Relaxed structures from a DFT study of N2O adsorbed on amorphous SiO2 with 4.1 OH per nm²

They can include metastable forms and reference structures, such as a clean host or a free molecule. Learned potentials proposed many of the starting structures, and made any amorphous part.

A slab (H12N2O61Si29), relaxed in r2SCAN+rVV10 with the first 34 atoms held:
104
Lattice="12.0481 0 0 -0.1842 12.0409 0 0 0 28" pbc="T T F"
H 6.495 8.504 5
H 1.397 2.37 5.221
H 5.891 4.253 5.189
H 11.44 11.547 5.236
O 0.269 11.591 5.618
O 0.771 2.226 5.933
O 8.161 3.645 6.092
H 10.633 4.226 6.212
Si 6.606 3.958 6.436
Si 6.571 8.685 6.449
Si 0.771 0.764 6.654
O 7.192 10.182 6.744
H 2.94 4.14 6.884
Si 9.444 3.98 7.027
O 5.941 2.668 7.147
O 7.549 7.546 7.092
O 5.076 8.57 7.086
O 2.237 0.405 7.21
O 6.488 5.182 7.481
O 9.145 0.083 7.704
O 11.695 0.874 7.784
O 9.067 5.368 7.81
O 3.884 10.753 7.875
O 9.703 2.679 7.951
Si 7.654 6.183 7.968
Si 7.948 10.878 8
Si 3.326 0.06 8.346
Si 10.2 1.178 8.301
Si 4.285 9.267 8.312
O 8.806 9.659 8.647
O 2.967 8.441 8.835
O 6.863 11.426 9.101
O 5.329 9.28 9.562
O 2.308 11.819 9.685
Si 3.017 4.291 8.33
O 2.998 5.886 8.464
O 4.47 1.166 8.661
Si 5.368 2.515 8.67
O 4.389 3.751 8.987
O 1.816 3.572 9.155
O 7.323 6.417 9.536
Si 2.85 7.02 9.573
O 6.534 2.623 9.808
O 10.356 1.096 9.903
Si 9.198 9.471 10.214
O 1.409 6.79 10.287
O 10.685 9.995 10.497
O 11.736 3.275 10.553
O 4.139 7.024 10.57
Si 1.304 3.305 10.669
O 9.005 7.957 10.712
Si 7.108 11.49 10.705
O 9.048 3.178 10.783
Si 10.458 2.361 10.917
Si 4.965 8.396 10.909
O 7.971 0.86 11.031
Si 7.613 2.433 11.009
Si 7.66 7.079 10.965
Si 2.015 0.274 11.145
O 8.181 10.36 11.103
O 1.95 1.911 11.239
O 0.337 11.78 11.379
O 6.412 7.996 11.487
O 1.703 4.569 11.638
O 5.866 11.326 11.727
Si 1.182 6.117 11.751
Si 11.432 10.565 11.81
O 3.974 9.243 11.856
O 7.942 6.047 12.168
O 2.776 11.604 12.253
O 10.74 1.824 12.408
O 11.719 6.132 12.356
O 0.238 9.307 12.355
O 7.13 2.754 12.519
O 1.969 7.165 12.725
O 10.37 11.209 12.881
Si 3.376 10.267 12.958
Si 1.176 8.448 13.37
Si 5.954 11.278 13.38
Si 10.304 0.688 13.465
H 8.008 10.391 13.458
Si 8.241 6.46 13.727
O 9.701 7.198 13.744
O 8.75 0.934 13.8
Si 11.19 6.606 13.841
Si 7.387 1.851 13.874
O 2.283 9.496 13.885
O 7.137 10.261 13.853
O 4.575 10.675 13.94
O 6.23 0.728 13.955
H 7.022 8.33 14.134
O 7.108 7.393 14.366
O 0.145 7.763 14.422
O 2.281 1.362 14.521
N 1.75 2.406 14.563
N 1.248 3.412 14.599
O 8.363 5.109 14.626
O 11.258 0.929 14.756
O 11.095 5.331 14.846
H 11.813 4.687 14.87
H 9.275 4.942 14.922
H 7.565 3.7 15.065
O 7.32 2.76 15.18
H 11.211 0.309 15.485

A slab (H12N2O61Si29), relaxed in r2SCAN+rVV10 with the first 34 atoms held:
104
Lattice="12.0481 0 0 -0.1842 12.0409 0 0 0 28" pbc="T T F"
H 6.495 8.504 5
H 1.397 2.37 5.221
H 5.891 4.253 5.189
H 11.44 11.547 5.236
O 0.269 11.591 5.618
O 0.771 2.226 5.933
O 8.161 3.645 6.092
H 10.633 4.226 6.212
Si 6.606 3.958 6.436
Si 6.571 8.685 6.449
Si 0.771 0.764 6.654
O 7.192 10.182 6.744
H 2.94 4.14 6.884
Si 9.444 3.98 7.027
O 5.941 2.668 7.147
O 7.549 7.546 7.092
O 5.076 8.57 7.086
O 2.237 0.405 7.21
O 6.488 5.182 7.481
O 9.145 0.083 7.704
O 11.695 0.874 7.784
O 9.067 5.368 7.81
O 3.884 10.753 7.875
O 9.703 2.679 7.951
Si 7.654 6.183 7.968
Si 7.948 10.878 8
Si 3.326 0.06 8.346
Si 10.2 1.178 8.301
Si 4.285 9.267 8.312
O 8.806 9.659 8.647
O 2.967 8.441 8.835
O 6.863 11.426 9.101
O 5.329 9.28 9.562
O 2.308 11.819 9.685
Si 3.018 4.294 8.329
O 3.015 5.89 8.453
O 4.471 1.165 8.66
Si 5.368 2.514 8.67
O 4.386 3.747 8.988
O 1.809 3.592 9.154
O 7.322 6.419 9.536
Si 2.852 7.018 9.566
O 6.53 2.622 9.809
O 10.353 1.096 9.902
Si 9.195 9.472 10.216
O 1.402 6.782 10.263
O 11.73 3.277 10.55
O 10.68 9.996 10.502
O 4.132 7.025 10.574
Si 1.298 3.308 10.666
O 8.999 7.959 10.716
Si 7.106 11.491 10.704
O 9.043 3.181 10.776
Si 10.451 2.364 10.914
Si 4.96 8.398 10.909
O 7.966 0.861 11.035
Si 7.609 2.435 11.011
Si 7.655 7.079 10.967
Si 2.01 0.279 11.142
O 8.177 10.36 11.104
O 1.95 1.915 11.221
O 0.334 11.783 11.373
O 6.405 7.993 11.491
O 1.692 4.574 11.642
Si 1.169 6.123 11.729
O 5.862 11.322 11.723
O 3.965 9.253 11.845
Si 11.424 10.575 11.814
O 7.943 6.046 12.169
O 11.709 6.147 12.334
O 2.764 11.618 12.269
O 10.726 1.829 12.405
O 0.227 9.314 12.365
O 7.131 2.757 12.521
O 1.966 7.171 12.699
O 10.364 11.223 12.883
Si 3.371 10.272 12.955
Si 1.172 8.449 13.363
Si 5.952 11.275 13.376
Si 10.3 0.702 13.474
H 8.01 10.4 13.465
N 4.282 4.739 13.699
Si 8.24 6.444 13.73
O 8.743 0.939 13.812
Si 11.201 6.593 13.835
O 9.707 7.169 13.761
O 6.222 0.726 13.947
Si 7.378 1.852 13.875
O 2.285 9.49 13.881
O 7.137 10.261 13.851
O 4.575 10.668 13.936
H 7.026 8.317 14.134
N 3.273 4.767 14.191
O 7.113 7.382 14.374
O 0.157 7.746 14.418
O 8.356 5.09 14.625
O 2.209 4.802 14.711
O 11.255 0.953 14.756
O 11.128 5.298 14.821
H 11.908 4.75 14.948
H 9.262 4.905 14.92
H 7.53 3.696 15.069
O 7.293 2.755 15.185
H 11.129 0.425 15.546

A slab (H12N2O61Si29), relaxed in r2SCAN+rVV10 with the first 34 atoms held:
104
Lattice="12.0481 0 0 -0.1842 12.0409 0 0 0 28" pbc="T T F"
H 6.495 8.504 5
H 1.397 2.37 5.221
H 5.891 4.253 5.189
H 11.44 11.547 5.236
O 0.269 11.591 5.618
O 0.771 2.226 5.933
O 8.161 3.645 6.092
H 10.633 4.226 6.212
Si 6.606 3.958 6.436
Si 6.571 8.685 6.449
Si 0.771 0.764 6.654
O 7.192 10.182 6.744
H 2.94 4.14 6.884
Si 9.444 3.98 7.027
O 5.941 2.668 7.147
O 7.549 7.546 7.092
O 5.076 8.57 7.086
O 2.237 0.405 7.21
O 6.488 5.182 7.481
O 9.145 0.083 7.704
O 11.695 0.874 7.784
O 9.067 5.368 7.81
O 3.884 10.753 7.875
O 9.703 2.679 7.951
Si 7.654 6.183 7.968
Si 7.948 10.878 8
Si 3.326 0.06 8.346
Si 10.2 1.178 8.301
Si 4.285 9.267 8.312
O 8.806 9.659 8.647
O 2.967 8.441 8.835
O 6.863 11.426 9.101
O 5.329 9.28 9.562
O 2.308 11.819 9.685
Si 3.019 4.294 8.329
O 3.018 5.891 8.453
O 4.471 1.164 8.66
Si 5.368 2.514 8.669
O 4.386 3.746 8.989
O 1.809 3.594 9.154
O 7.322 6.418 9.536
Si 2.852 7.018 9.565
O 6.531 2.621 9.808
O 10.353 1.097 9.902
Si 9.195 9.472 10.216
O 1.402 6.781 10.26
O 11.731 3.279 10.55
O 10.68 9.997 10.502
O 4.131 7.026 10.576
Si 1.299 3.31 10.666
O 8.999 7.959 10.716
Si 7.107 11.492 10.704
O 9.043 3.182 10.773
Si 10.452 2.366 10.914
Si 4.96 8.398 10.91
O 7.967 0.862 11.034
Si 7.61 2.436 11.01
Si 7.655 7.079 10.967
Si 2.01 0.281 11.142
O 8.176 10.361 11.104
O 1.951 1.916 11.22
O 0.332 11.786 11.372
O 6.405 7.993 11.491
O 1.694 4.576 11.641
Si 1.169 6.125 11.728
O 5.862 11.325 11.723
O 3.966 9.255 11.846
Si 11.423 10.578 11.813
O 7.943 6.047 12.17
O 11.709 6.149 12.333
O 2.763 11.62 12.269
O 10.725 1.833 12.405
O 0.228 9.319 12.364
O 7.132 2.759 12.52
O 1.965 7.175 12.695
O 10.363 11.225 12.882
Si 3.371 10.274 12.955
Si 1.173 8.452 13.361
Si 5.953 11.278 13.376
Si 10.302 0.705 13.473
H 8.012 10.407 13.473
N 4.312 4.835 13.668
Si 8.241 6.449 13.731
O 8.745 0.943 13.814
Si 11.202 6.596 13.833
O 9.708 7.172 13.76
O 6.224 0.729 13.947
Si 7.379 1.855 13.874
O 2.286 9.491 13.881
O 7.136 10.264 13.852
O 4.575 10.672 13.936
H 7.032 8.326 14.136
N 3.306 4.828 14.168
O 7.116 7.39 14.373
O 0.158 7.749 14.416
O 8.355 5.096 14.629
O 2.245 4.825 14.693
O 11.259 0.953 14.754
O 11.13 5.301 14.82
H 11.91 4.755 14.947
H 9.261 4.908 14.924
H 7.531 3.702 15.064
O 7.293 2.761 15.182
H 11.153 0.404 15.532

A slab (H12N2O61Si29), relaxed in r2SCAN+rVV10 with the first 34 atoms held:
104
Lattice="12.0481 0 0 -0.1842 12.0409 0 0 0 28" pbc="T T F"
H 6.495 8.504 5
H 1.397 2.37 5.221
H 5.891 4.253 5.189
H 11.44 11.547 5.236
O 0.269 11.591 5.618
O 0.771 2.226 5.933
O 8.161 3.645 6.092
H 10.633 4.226 6.212
Si 6.606 3.958 6.436
Si 6.571 8.685 6.449
Si 0.771 0.764 6.654
O 7.192 10.182 6.744
H 2.94 4.14 6.884
Si 9.444 3.98 7.027
O 5.941 2.668 7.147
O 7.549 7.546 7.092
O 5.076 8.57 7.086
O 2.237 0.405 7.21
O 6.488 5.182 7.481
O 9.145 0.083 7.704
O 11.695 0.874 7.784
O 9.067 5.368 7.81
O 3.884 10.753 7.875
O 9.703 2.679 7.951
Si 7.654 6.183 7.968
Si 7.948 10.878 8
Si 3.326 0.06 8.346
Si 10.2 1.178 8.301
Si 4.285 9.267 8.312
O 8.806 9.659 8.647
O 2.967 8.441 8.835
O 6.863 11.426 9.101
O 5.329 9.28 9.562
O 2.308 11.819 9.685
Si 3.017 4.291 8.33
O 2.998 5.886 8.462
O 4.47 1.166 8.661
Si 5.368 2.515 8.669
O 4.39 3.751 8.987
O 1.816 3.572 9.155
O 7.323 6.417 9.536
Si 2.85 7.019 9.573
O 6.534 2.623 9.807
O 10.356 1.095 9.902
Si 9.198 9.471 10.214
O 1.409 6.79 10.286
O 10.684 9.996 10.499
O 11.736 3.275 10.553
O 4.139 7.023 10.569
Si 1.304 3.305 10.669
O 9.005 7.958 10.712
Si 7.108 11.49 10.705
O 9.048 3.178 10.783
Si 10.458 2.361 10.917
Si 4.965 8.395 10.909
O 7.97 0.86 11.031
Si 7.612 2.433 11.009
Si 7.66 7.079 10.965
Si 2.015 0.274 11.145
O 8.18 10.36 11.104
O 1.95 1.911 11.239
O 0.337 11.781 11.38
O 6.413 7.995 11.487
O 1.702 4.57 11.638
O 5.865 11.326 11.727
Si 1.182 6.117 11.75
Si 11.432 10.566 11.812
O 3.974 9.242 11.856
O 7.943 6.046 12.168
O 2.777 11.603 12.252
O 10.74 1.824 12.408
O 11.719 6.132 12.355
O 0.236 9.307 12.357
O 7.128 2.755 12.519
O 1.969 7.165 12.724
O 10.37 11.212 12.883
Si 3.376 10.266 12.958
Si 1.175 8.448 13.37
Si 5.953 11.278 13.38
Si 10.303 0.691 13.466
H 8.006 10.391 13.454
Si 8.241 6.459 13.727
O 9.701 7.197 13.745
O 8.747 0.934 13.8
Si 11.19 6.605 13.841
Si 7.385 1.852 13.873
O 2.283 9.495 13.885
O 7.137 10.263 13.853
O 4.575 10.674 13.94
O 6.228 0.729 13.954
H 7.022 8.33 14.134
O 7.107 7.393 14.364
O 0.146 7.761 14.422
O 2.293 1.362 14.514
N 1.759 2.404 14.561
N 1.255 3.409 14.604
O 8.363 5.109 14.627
O 11.252 0.935 14.759
O 11.096 5.329 14.845
H 11.816 4.686 14.868
H 9.275 4.941 14.921
H 7.562 3.701 15.064
O 7.319 2.76 15.18
H 11.169 0.344 15.509
